Relaxed structures from a DFT study of Pd on Mo's site in free-standing monolayer 2H-MoTe2

They can include metastable forms and reference structures, such as a clean host or a free molecule. Learned potentials proposed many of the starting structures, and made any amorphous part.

A slab (Mo35PdTe72, charge +1, net moment 3 μB), relaxed in rev-vdW-DF2:
108
Lattice="21.2289 0 0 -10.6145 18.3848 0 0 0 20" pbc="T T F"
Te -1.769 5.155 8.143
Te 1.769 5.155 8.143
Te -7.035 14.275 8.143
Te 7.034 14.275 8.144
Te -5.266 17.339 8.143
Te 5.264 17.339 8.143
Te 3.55 2.05 8.184
Te 7.082 2.04 8.194
Te 10.614 2.047 8.181
Te 14.146 2.041 8.195
Te 17.678 2.049 8.184
Te 5.308 5.113 8.195
Te 8.845 5.107 8.191
Te 12.383 5.107 8.191
Te 15.92 5.113 8.195
Te -3.544 8.177 8.189
Te 0 8.18 8.204
Te 3.544 8.177 8.19
Te 7.08 8.169 8.181
Te 10.614 8.17 8.191
Te 14.149 8.169 8.181
Te -5.305 11.227 8.19
Te -1.766 11.237 8.183
Te 1.766 11.237 8.183
Te 5.304 11.227 8.19
Te 8.84 11.23 8.195
Te 12.388 11.231 8.195
Te -3.53 14.295 8.204
Te 0 14.296 8.183
Te 3.529 14.294 8.204
Te 10.614 14.285 8.184
Te -1.761 17.365 8.19
Te 1.76 17.365 8.19
Te 0 2.096 8.291
Te -8.799 17.337 8.291
Te 8.797 17.336 8.29
Mo 3.686 0.008 10
Mo 10.614 0.013 10
Mo 17.542 0.006 10
Pd 21.227 -0.001 9.999
Mo 5.313 3.067 10
Mo 8.853 3.06 10
Mo 12.375 3.061 10
Mo 15.916 3.067 10
Mo 1.85 3.189 10
Mo 19.379 3.189 10
Mo -3.519 6.133 10
Mo 0 6.11 10
Mo 3.519 6.132 10
Mo 7.077 6.137 10
Mo 10.615 6.128 10
Mo 14.152 6.137 10
Mo -1.78 9.203 10
Mo 1.78 9.203 10
Mo 5.318 9.186 10
Mo 8.838 9.187 10
Mo 12.39 9.187 10
Mo 15.91 9.186 10
Mo -3.534 12.242 10
Mo 3.533 12.241 10.001
Mo 10.614 12.25 10
Mo -7.063 12.271 10
Mo 0 12.256 10
Mo 7.063 12.27 10
Mo 8.777 15.189 10
Mo 12.451 15.188 10
Mo -5.323 15.33 10
Mo -1.754 15.324 10
Mo 1.753 15.324 10.001
Mo 5.322 15.329 10
Mo -3.545 18.366 10
Mo 3.543 18.366 10
Te 0 2.096 11.708
Te -8.8 17.337 11.708
Te 8.798 17.336 11.71
Te 3.55 2.049 11.816
Te 7.082 2.04 11.806
Te 10.614 2.047 11.82
Te 14.146 2.041 11.806
Te 17.678 2.049 11.816
Te 5.308 5.113 11.806
Te 8.845 5.107 11.81
Te 12.383 5.107 11.81
Te 15.921 5.113 11.806
Te -3.544 8.177 11.811
Te 0 8.18 11.796
Te 3.544 8.177 11.811
Te 7.08 8.169 11.82
Te 10.614 8.17 11.81
Te 14.149 8.169 11.82
Te -5.305 11.227 11.811
Te -1.766 11.237 11.818
Te 1.766 11.237 11.818
Te 5.305 11.226 11.811
Te 8.84 11.23 11.806
Te 12.389 11.231 11.806
Te -3.531 14.295 11.797
Te -0.001 14.296 11.818
Te 3.529 14.294 11.797
Te 10.614 14.285 11.816
Te -1.761 17.366 11.811
Te 1.76 17.365 11.811
Te -1.769 5.155 11.857
Te 1.769 5.155 11.857
Te -7.035 14.275 11.857
Te 7.034 14.275 11.857
Te -5.266 17.339 11.857
Te 5.265 17.339 11.857

A slab (Mo35PdTe72, net moment 2 μB), relaxed in rev-vdW-DF2:
108
Lattice="21.2289 0 0 -10.6145 18.3848 0 0 0 20" pbc="T T F"
Te -1.758 5.14 8.142
Te 1.773 5.151 8.138
Te -7.04 14.289 8.14
Te 7.021 14.267 8.14
Te -5.267 17.342 8.139
Te 5.255 17.329 8.144
Te 7.091 2.034 8.203
Te 10.62 2.042 8.185
Te 14.152 2.031 8.197
Te 17.69 2.038 8.189
Te 3.575 2.062 8.176
Te 5.309 5.121 8.203
Te 8.85 5.107 8.19
Te 12.389 5.105 8.193
Te 15.93 5.106 8.2
Te -3.541 8.172 8.191
Te 0.001 8.173 8.21
Te 3.542 8.181 8.185
Te 7.081 8.173 8.184
Te 10.617 8.174 8.194
Te 14.153 8.169 8.182
Te -5.306 11.229 8.192
Te -1.769 11.233 8.181
Te 1.76 11.234 8.182
Te 5.297 11.224 8.188
Te 8.837 11.237 8.196
Te 12.389 11.24 8.2
Te -3.534 14.296 8.21
Te -0.004 14.289 8.182
Te 3.521 14.288 8.202
Te 10.611 14.298 8.191
Te -1.757 17.358 8.185
Te 1.756 17.356 8.187
Te 0.032 2.074 8.308
Te 8.779 17.321 8.28
Te -8.807 17.373 8.312
Mo 3.719 0.04 10
Mo 10.614 0.002 10
Mo 5.32 3.069 10
Mo 8.863 3.064 10
Mo 12.384 3.057 10
Mo 15.923 3.056 10
Mo 1.897 3.2 10
Mo 19.39 3.18 10
Mo -3.505 6.128 10
Mo 0.005 6.098 10
Mo 7.087 6.141 10
Mo 10.618 6.128 10
Mo 14.157 6.136 10
Mo 3.509 6.15 10
Mo -1.781 9.204 10
Mo 1.783 9.205 10
Mo 5.312 9.188 10
Mo 8.841 9.193 10
Mo 12.395 9.19 10
Mo 15.914 9.185 10
Mo -3.533 12.238 10
Mo 3.526 12.238 10
Mo -7.059 12.284 10
Mo -0.005 12.252 10
Mo 7.049 12.267 9.999
Mo 10.61 12.257 10
Mo -8.774 15.196 9.999
Mo 8.754 15.182 9.999
Mo -5.331 15.335 10
Mo -1.75 15.323 10
Mo 1.748 15.317 9.999
Mo 5.31 15.318 9.999
Mo -3.532 18.345 10
Mo 3.533 18.353 9.999
Mo 6.918 18.376 9.999
Pd 10.549 18.356 10
Te 0.032 2.073 11.692
Te 8.779 17.321 11.718
Te -8.807 17.373 11.687
Te 7.091 2.034 11.797
Te 10.62 2.042 11.814
Te 14.152 2.031 11.803
Te 17.69 2.038 11.81
Te 3.575 2.062 11.824
Te 5.309 5.121 11.797
Te 8.85 5.107 11.81
Te 12.389 5.105 11.806
Te 15.93 5.106 11.799
Te -3.541 8.172 11.809
Te 0.001 8.173 11.79
Te 3.542 8.181 11.814
Te 7.081 8.173 11.815
Te 10.617 8.174 11.806
Te 14.153 8.169 11.817
Te -5.306 11.229 11.808
Te -1.769 11.234 11.819
Te 1.76 11.234 11.818
Te 5.297 11.224 11.811
Te 8.837 11.237 11.803
Te 12.389 11.24 11.8
Te -3.534 14.296 11.79
Te -0.004 14.289 11.817
Te 3.522 14.288 11.797
Te 10.611 14.298 11.808
Te -1.757 17.358 11.814
Te 1.756 17.356 11.812
Te -1.758 5.139 11.857
Te 1.773 5.151 11.862
Te -7.041 14.289 11.86
Te 7.021 14.267 11.858
Te -5.267 17.342 11.861
Te 5.256 17.329 11.855

A slab (Mo35PdTe72, charge -1, net moment 1 μB), relaxed in rev-vdW-DF2:
108
Lattice="21.2289 0 0 -10.6145 18.3848 0 0 0 20" pbc="T T F"
Te -1.765 5.138 8.139
Te 1.764 5.14 8.138
Te -7.021 14.278 8.142
Te 7.022 14.28 8.142
Te -5.248 17.334 8.139
Te 5.25 17.337 8.14
Te 7.084 2.036 8.203
Te 10.614 2.045 8.189
Te 14.143 2.036 8.204
Te 3.565 2.055 8.183
Te 17.66 2.057 8.179
Te 5.299 5.122 8.208
Te 8.842 5.111 8.194
Te 12.385 5.112 8.194
Te 15.929 5.123 8.208
Te -3.537 8.183 8.185
Te 0 8.169 8.217
Te 3.537 8.183 8.186
Te 7.076 8.18 8.187
Te 10.614 8.183 8.198
Te 14.151 8.18 8.187
Te -5.297 11.23 8.192
Te -1.762 11.236 8.181
Te 1.762 11.236 8.181
Te 5.297 11.232 8.192
Te 8.84 11.252 8.2
Te 12.389 11.252 8.199
Te -3.521 14.293 8.206
Te 0 14.29 8.183
Te 3.522 14.294 8.206
Te 10.615 14.328 8.21
Te -1.752 17.359 8.186
Te 1.753 17.359 8.185
Te -8.745 17.347 8.275
Te 8.752 17.353 8.281
Te -0.001 2.006 8.371
Mo 3.742 0.029 10
Mo 10.615 0.001 10
Mo 17.488 0.037 10
Mo 5.314 3.068 10
Mo 8.854 3.066 10.001
Mo 12.373 3.067 10.001
Mo 15.914 3.069 10
Mo 1.88 3.195 10
Mo 19.342 3.19 9.999
Mo 0 6.088 10
Mo 7.08 6.148 10.001
Mo 10.614 6.134 10.001
Mo 14.147 6.148 10.001
Mo -3.497 6.155 10
Mo 3.496 6.155 10
Mo -5.306 9.191 10.001
Mo -1.784 9.21 10
Mo 1.783 9.211 10
Mo 5.307 9.192 10
Mo 8.836 9.204 10.001
Mo 12.392 9.204 10.001
Mo -3.523 12.242 10
Mo 3.523 12.242 10
Mo -7.049 12.276 10.001
Mo 0 12.254 10
Mo 7.049 12.278 10
Mo 10.615 12.27 10.001
Mo -8.735 15.213 10
Mo 8.736 15.216 10
Mo -5.308 15.325 10
Mo -1.744 15.322 10
Mo 1.745 15.322 10
Mo 5.31 15.326 10
Pd 10.623 18.191 9.996
Mo -3.524 18.345 10
Mo 3.523 18.345 10
Te -0.001 2.003 11.625
Te -8.747 17.349 11.721
Te 8.755 17.355 11.715
Te 7.083 2.036 11.798
Te 10.614 2.045 11.813
Te 14.144 2.036 11.797
Te 3.564 2.054 11.817
Te 17.661 2.057 11.821
Te 5.298 5.122 11.793
Te 8.842 5.111 11.807
Te 12.385 5.112 11.808
Te 15.929 5.123 11.793
Te -3.537 8.182 11.815
Te 0 8.168 11.783
Te 3.537 8.183 11.815
Te 7.076 8.18 11.814
Te 10.614 8.183 11.803
Te 14.152 8.18 11.814
Te -5.297 11.231 11.809
Te -1.762 11.236 11.819
Te 1.762 11.236 11.82
Te 5.297 11.232 11.809
Te 8.84 11.252 11.802
Te 12.389 11.252 11.802
Te -3.521 14.293 11.795
Te 0 14.29 11.818
Te 3.522 14.295 11.795
Te 10.615 14.329 11.791
Te -1.752 17.359 11.815
Te 1.753 17.359 11.815
Te -1.765 5.137 11.861
Te 1.764 5.139 11.862
Te -7.021 14.279 11.859
Te 7.023 14.281 11.859
Te -5.248 17.335 11.862
Te 5.251 17.337 11.86

A slab (Mo35PdTe72, charge -2, net moment 2 μB), relaxed in rev-vdW-DF2:
108
Lattice="21.2289 0 0 -10.6145 18.3848 0 0 0 20" pbc="T T F"
Te -0.086 2.244 8.018
Te -6.961 14.206 8.025
Te -8.618 17.189 7.981
Te -5.176 17.304 8.044
Te 3.536 2.041 8.074
Te 7.095 2.031 8.112
Te 5.306 5.129 8.116
Te 8.848 5.118 8.143
Te -1.806 5.164 8.094
Te 1.77 5.189 8.052
Te -3.546 8.182 8.143
Te -0.007 8.192 8.148
Te 3.542 8.199 8.132
Te 7.078 8.195 8.145
Te -1.749 11.227 8.136
Te 1.776 11.244 8.147
Te -3.48 14.263 8.131
Te 0.028 14.282 8.149
Te -1.717 17.344 8.125
Te 10.624 2.039 8.153
Te 14.139 2.028 8.185
Te 17.629 2.002 8.167
Te 12.38 5.113 8.159
Te 15.912 5.105 8.185
Te 10.61 8.197 8.168
Te 14.144 8.179 8.155
Te -5.285 11.207 8.152
Te 5.303 11.254 8.173
Te 8.833 11.276 8.174
Te 12.372 11.266 8.164
Te 3.543 14.309 8.196
Te 7.037 14.324 8.162
Te 10.549 14.39 8.247
Te 1.778 17.347 8.152
Te 5.327 17.358 8.235
Te 9.026 17.492 8.537
Pd 0.701 0.35 9.639
Mo 1.744 3.174 9.839
Mo -6.928 18.307 9.823
Mo 5.306 3.062 9.884
Mo 8.837 3.062 9.938
Mo 19.302 3.175 9.926
Mo 0.001 6.119 9.921
Mo 3.516 6.143 9.921
Mo 7.069 6.142 9.939
Mo -7.036 12.27 9.949
Mo -8.631 15.168 9.89
Mo -5.273 15.284 9.906
Mo -1.738 15.31 9.945
Mo -3.5 18.353 9.916
Mo 12.368 3.075 9.972
Mo 15.902 3.059 9.992
Mo 10.609 6.138 9.961
Mo 14.133 6.149 9.97
Mo -3.52 6.167 9.963
Mo -1.782 9.204 9.956
Mo 1.775 9.203 9.95
Mo 5.302 9.19 9.96
Mo 8.828 9.216 9.969
Mo 12.394 9.217 9.966
Mo 15.926 9.181 9.965
Mo -3.506 12.234 9.95
Mo 0.003 12.241 9.963
Mo 3.517 12.249 9.981
Mo 7.048 12.279 9.991
Mo 10.609 12.268 9.981
Mo 1.751 15.32 9.981
Mo 5.302 15.295 10.035
Mo 0.008 18.371 9.959
Mo 3.488 18.357 9.992
Mo 17.597 0.069 10.089
Mo 8.655 15.279 10.082
Te -0.077 1.97 11.533
Te -8.836 17.312 11.546
Te 3.492 2.002 11.618
Te 7.046 2.03 11.715
Te 1.758 5.091 11.737
Te 5.286 5.084 11.715
Te 8.827 5.105 11.75
Te 0.001 8.159 11.736
Te -3.515 14.29 11.737
Te 10.651 14.385 11.723
Te -5.277 17.337 11.722
Te 10.591 2.042 11.76
Te 14.124 2.04 11.787
Te 17.663 2.103 11.84
Te -1.762 5.14 11.776
Te 12.37 5.118 11.778
Te 15.919 5.132 11.763
Te -3.535 8.183 11.783
Te 3.531 8.156 11.755
Te 7.069 8.168 11.767
Te 10.61 8.191 11.763
Te 14.147 8.186 11.781
Te -5.287 11.228 11.761
Te -1.76 11.226 11.778
Te 1.758 11.218 11.783
Te 5.289 11.219 11.783
Te 8.843 11.259 11.786
Te 12.399 11.267 11.767
Te -6.981 14.272 11.804
Te -0.008 14.281 11.777
Te 3.5 14.283 11.803
Te -1.766 17.354 11.756
Te 1.739 17.352 11.803
Te 5.245 17.357 11.849
Te 6.995 14.248 11.91
Te 8.635 17.28 12.019
